Relaxed structures: Fm-3m PbSe(100) on P63/mmc MoTe2(0001)

5 cells of PbSe(100) on 9 of MoTe2(0001), with [001] along [1-100]; the film is strained by +3.9% and −0.1% in the plane and −0.3% along its normal. The learned potential PET-MAD placed the film on the substrate, for up to three pairs of terminations. DFT then relaxed up to 6 Å on each side of the interface, with the rest of the substrate held and the rest of the film rigid, and the same atoms of each slab alone.

The interface (36 Mo, 40 Pb, 40 Se and 72 Te atoms), relaxed in r2SCAN+rVV10:
188
Lattice="0 6.1415 0 -15.9562 -3.0708 0 0 0 64" pbc="T T F"
Te -14.188 -2.047 7.168
Te -10.642 -2.047 7.168
Te -12.415 1.024 7.168
Te -8.87 1.024 7.168
Te -5.324 1.024 7.168
Te -1.778 1.024 7.168
Te -7.097 4.094 7.168
Te -3.551 4.094 7.168
Te -0.005 4.094 7.168
Mo -12.417 -1.023 8.958
Mo -8.871 -1.023 8.958
Mo -5.326 -1.023 8.958
Mo -14.19 2.048 8.958
Mo -10.644 2.048 8.958
Mo -7.099 2.048 8.958
Mo -3.553 2.048 8.958
Mo -0.007 2.048 8.958
Mo -1.78 5.119 8.958
Te -14.189 -2.047 10.752
Te -10.643 -2.047 10.752
Te -12.416 1.023 10.752
Te -8.87 1.024 10.752
Te -5.325 1.024 10.752
Te -1.779 1.024 10.752
Te -7.098 4.094 10.752
Te -3.552 4.094 10.752
Te -0.006 4.094 10.752
Te -12.41 -1.024 14.229
Te -8.865 -1.024 14.229
Te -5.319 -1.024 14.229
Te -14.183 2.047 14.229
Te -10.638 2.047 14.229
Te -7.092 2.047 14.229
Te -3.546 2.047 14.229
Te 0 2.047 14.229
Te -1.773 5.118 14.229
Mo -14.183 -2.047 16.025
Mo -10.638 -2.047 16.025
Mo -12.41 1.024 16.025
Mo -8.865 1.024 16.025
Mo -5.319 1.024 16.025
Mo -1.773 1.024 16.025
Mo -7.092 4.094 16.025
Mo -3.546 4.094 16.025
Mo 0 4.094 16.025
Te -12.41 -1.024 17.82
Te -8.865 -1.024 17.82
Te -5.319 -1.024 17.82
Te -14.183 2.047 17.82
Te -10.638 2.047 17.82
Te -7.092 2.047 17.82
Te -3.546 2.047 17.82
Te 0 2.047 17.82
Te -1.773 5.118 17.82
Te -14.183 -2.047 21.349
Te -10.638 -2.047 21.349
Te -12.41 1.024 21.349
Te -8.865 1.024 21.349
Te -5.319 1.024 21.349
Te -1.773 1.024 21.349
Te -7.092 4.094 21.349
Te -3.546 4.094 21.349
Te 0 4.094 21.349
Mo -12.41 -1.024 23.145
Mo -8.865 -1.024 23.145
Mo -5.319 -1.024 23.145
Mo -14.183 2.047 23.145
Mo -10.638 2.047 23.145
Mo -7.092 2.047 23.145
Mo -3.546 2.047 23.145
Mo 0 2.047 23.145
Mo -1.773 5.118 23.145
Te -14.183 -2.047 24.94
Te -10.638 -2.047 24.94
Te -12.41 1.024 24.94
Te -8.865 1.024 24.94
Te -5.319 1.024 24.94
Te -1.773 1.024 24.94
Te -7.092 4.094 24.94
Te -3.546 4.094 24.94
Te 0 4.094 24.94
Te -15.942 -1.006 28.422
Te -12.403 -1.01 28.428
Te -8.851 -1.006 28.426
Te -5.305 -1.011 28.432
Te -14.164 2.061 28.426
Te -10.625 2.064 28.422
Te -7.073 2.064 28.425
Te -3.539 2.064 28.425
Te -1.76 5.135 28.424
Mo -14.177 -2.036 30.223
Mo -10.628 -2.031 30.216
Mo -15.938 1.041 30.215
Mo -12.391 1.036 30.223
Mo -8.848 1.049 30.212
Mo -5.306 1.036 30.225
Mo -1.763 1.047 30.212
Mo -7.081 4.106 30.223
Mo -3.529 4.106 30.223
Te -15.95 -1.001 32.011
Te -12.405 -1.017 32.012
Te -8.857 -0.994 32.003
Te -5.304 -1.018 32.012
Te -14.162 2.054 32.015
Te -10.619 2.07 32.013
Te -7.076 2.06 32.02
Te -3.535 2.059 32.017
Te -1.754 5.148 32.004
Se -14.921 -2.491 35.454
Pb -15.187 0.542 35.454
Se -11.745 0.561 35.458
Pb -8.812 0.568 35.456
Se -5.359 0.583 35.456
Pb -2.435 0.585 35.451
Pb -12 3.632 35.455
Se -8.543 3.612 35.456
Pb -5.615 3.6 35.46
Se -2.167 3.601 35.453
Se -8.593 0.549 38.342
Se -14.976 0.569 38.345
Se -2.211 0.551 38.341
Pb -15.075 -2.505 38.358
Pb -11.888 0.563 38.36
Pb -5.503 0.559 38.36
Se -11.785 3.639 38.351
Pb -8.694 3.633 38.359
Se -5.402 3.644 38.355
Pb -2.313 3.634 38.357
Se -15.003 -2.512 41.52
Pb -15.003 0.558 41.52
Se -11.812 0.558 41.52
Pb -8.62 0.558 41.52
Se -5.429 0.558 41.52
Pb -2.238 0.558 41.52
Pb -11.812 3.629 41.52
Se -8.62 3.629 41.52
Pb -5.429 3.629 41.52
Se -2.238 3.629 41.52
Pb -15.003 -2.512 44.583
Se -15.003 0.558 44.583
Pb -11.812 0.558 44.583
Se -8.62 0.558 44.583
Pb -5.429 0.558 44.583
Se -2.238 0.558 44.583
Se -11.812 3.629 44.583
Pb -8.62 3.629 44.583
Se -5.429 3.629 44.583
Pb -2.238 3.629 44.583
Se -15.003 -2.512 47.645
Pb -15.003 0.558 47.645
Se -11.812 0.558 47.645
Pb -8.62 0.558 47.645
Se -5.429 0.558 47.645
Pb -2.238 0.558 47.645
Pb -11.812 3.629 47.645
Se -8.62 3.629 47.645
Pb -5.429 3.629 47.645
Se -2.238 3.629 47.645
Pb -15.003 -2.512 50.708
Se -15.003 0.558 50.708
Pb -11.812 0.558 50.708
Se -8.62 0.558 50.708
Pb -5.429 0.558 50.708
Se -2.238 0.558 50.708
Se -11.812 3.629 50.708
Pb -8.62 3.629 50.708
Se -5.429 3.629 50.708
Pb -2.238 3.629 50.708
Se -15.006 -2.524 53.896
Se -11.815 0.547 53.896
Se -5.432 0.547 53.896
Pb -14.992 0.552 53.935
Pb -8.61 0.552 53.935
Pb -2.227 0.552 53.935
Pb -11.801 3.623 53.935
Se -8.623 3.617 53.896
Pb -5.418 3.623 53.935
Se -2.241 3.617 53.896
Pb -15.015 -2.508 56.754
Se -14.999 0.55 56.814
Se -8.616 0.55 56.814
Se -2.234 0.55 56.814
Pb -11.824 0.563 56.754
Pb -5.441 0.563 56.754
Se -11.808 3.621 56.814
Pb -8.633 3.634 56.754
Se -5.425 3.62 56.814
Pb -2.25 3.634 56.754

The strained slab of Fm-3m PbSe(100) alone (40 Pb and 40 Se atoms), relaxed in r2SCAN+rVV10:
80
Lattice="0 6.1415 0 -15.9562 -3.0708 0 0 0 34.56" pbc="T T F"
Se -14.917 -2.499 6.586
Pb -15.196 0.574 6.641
Se -11.726 0.569 6.586
Pb -8.814 0.566 6.641
Se -5.344 0.566 6.587
Pb -2.431 0.574 6.641
Pb -12.005 3.641 6.641
Se -8.534 3.642 6.587
Pb -5.622 3.64 6.641
Se -2.152 3.646 6.587
Pb -15.078 -2.498 9.5
Se -14.973 0.573 9.52
Pb -11.887 0.571 9.5
Se -8.59 0.567 9.52
Pb -5.505 0.568 9.499
Se -2.208 0.572 9.52
Se -11.782 3.641 9.52
Pb -8.696 3.641 9.499
Se -5.399 3.641 9.52
Pb -2.313 3.645 9.5
Se -15.054 -2.495 12.676
Pb -15.054 0.575 12.676
Se -11.863 0.576 12.676
Pb -8.671 0.576 12.676
Se -5.48 0.576 12.676
Pb -2.289 0.575 12.676
Pb -11.863 3.646 12.676
Se -8.671 3.646 12.676
Pb -5.48 3.646 12.676
Se -2.289 3.646 12.676
Pb -15.054 -2.495 15.738
Se -15.054 0.575 15.738
Pb -11.863 0.576 15.738
Se -8.671 0.576 15.738
Pb -5.48 0.576 15.738
Se -2.289 0.575 15.738
Se -11.863 3.646 15.738
Pb -8.671 3.646 15.738
Se -5.48 3.646 15.738
Pb -2.289 3.646 15.738
Se -15.054 -2.495 18.8
Pb -15.054 0.575 18.8
Se -11.863 0.576 18.8
Pb -8.671 0.576 18.8
Se -5.48 0.576 18.8
Pb -2.289 0.575 18.8
Pb -11.863 3.646 18.8
Se -8.671 3.646 18.8
Pb -5.48 3.646 18.8
Se -2.289 3.646 18.8
Pb -15.054 -2.495 21.863
Se -15.054 0.575 21.863
Pb -11.863 0.576 21.863
Se -8.671 0.576 21.863
Pb -5.48 0.576 21.863
Se -2.289 0.575 21.863
Se -11.863 3.646 21.863
Pb -8.671 3.646 21.863
Se -5.48 3.646 21.863
Pb -2.289 3.646 21.863
Se -15.057 -2.507 25.051
Pb -15.043 0.569 25.091
Se -11.866 0.564 25.051
Pb -8.661 0.569 25.091
Se -5.483 0.564 25.051
Pb -2.278 0.569 25.091
Pb -11.852 3.64 25.091
Se -8.675 3.635 25.051
Pb -5.469 3.64 25.091
Se -2.292 3.635 25.051
Pb -15.066 -2.491 27.909
Pb -11.875 0.58 27.909
Pb -5.492 0.58 27.909
Pb -8.684 3.651 27.909
Pb -2.301 3.651 27.909
Se -15.05 0.567 27.969
Se -8.667 0.567 27.969
Se -2.285 0.567 27.969
Se -11.859 3.638 27.969
Se -5.476 3.638 27.969
